Relaxed surfaces of YHfPd6 (R-3m)

Miller indices refer to the conventional cell with roughly a = 5.7 Å, c = 28.0 Å. A slab's termination, or an adsorbate's site, needn't be the most stable one. Unless it was free, the lattice is the bulk crystal's, which may come from another functional.

A (0001) slab (2 Hf, 12 Pd and 2 Y atoms), relaxed in RPBE:
16
Lattice="5.8071 0 0 -2.9036 5.0291 0 0 0 22.4129" pbc="T T F"
Y 0 0 7.632
Pd -1.437 2.523 7.765
Pd 1.437 2.523 7.765
Pd 0 5.012 7.765
Hf 0 3.353 9.978
Pd 1.463 0.845 10.079
Pd 4.344 0.845 10.079
Pd 2.904 3.34 10.079
Pd 0 1.69 12.334
Pd -1.44 4.184 12.334
Pd 1.44 4.184 12.334
Hf 2.904 1.676 12.435
Pd 2.904 0.017 14.648
Pd 1.467 2.506 14.648
Pd 4.341 2.506 14.648
Y 0 0 14.781

A (0001) slab with O added as an adsorbate (2 Hf, 1 O, 12 Pd and 2 Y atoms), relaxed in RPBE with the first 8 atoms held:
17
Lattice="5.8071 0 0 -2.9036 5.0291 0 0 0 22.4129" pbc="T T F"
Y 0 0 6.382
Pd -1.437 2.523 6.515
Pd 1.437 2.523 6.515
Pd 0 5.012 6.515
Hf 0 3.353 8.728
Pd 1.463 0.845 8.829
Pd 4.344 0.845 8.829
Pd 2.904 3.34 8.829
Pd -0.02 1.693 11.06
Hf 2.89 1.684 11.142
Pd -1.456 4.193 11.144
Pd 1.427 4.2 11.06
Pd 1.443 2.519 13.303
Pd 2.912 0.019 13.385
Pd 4.342 2.498 13.386
Y -2.855 5 13.821
O 4.278 0.881 14.817

A (0001) slab with O added as an adsorbate (2 Hf, 1 O, 12 Pd and 2 Y atoms), relaxed in RPBE with the first 8 atoms held:
17
Lattice="5.8071 0 0 -2.9036 5.0291 0 0 0 22.4129" pbc="T T F"
Y 0 0 6.382
Pd -1.437 2.523 6.515
Pd 1.437 2.523 6.515
Pd 0 5.012 6.515
Hf 0 3.353 8.728
Pd 1.463 0.845 8.829
Pd 4.344 0.845 8.829
Pd 2.904 3.34 8.829
Pd 0 1.713 11.071
Pd -1.469 4.193 11.1
Pd 1.469 4.193 11.1
Hf 2.904 1.694 11.156
Pd 2.904 0.063 13.322
Pd -1.463 2.567 13.397
Pd 1.463 2.567 13.397
Y 2.904 5.008 13.784
O 0 1.809 14.772
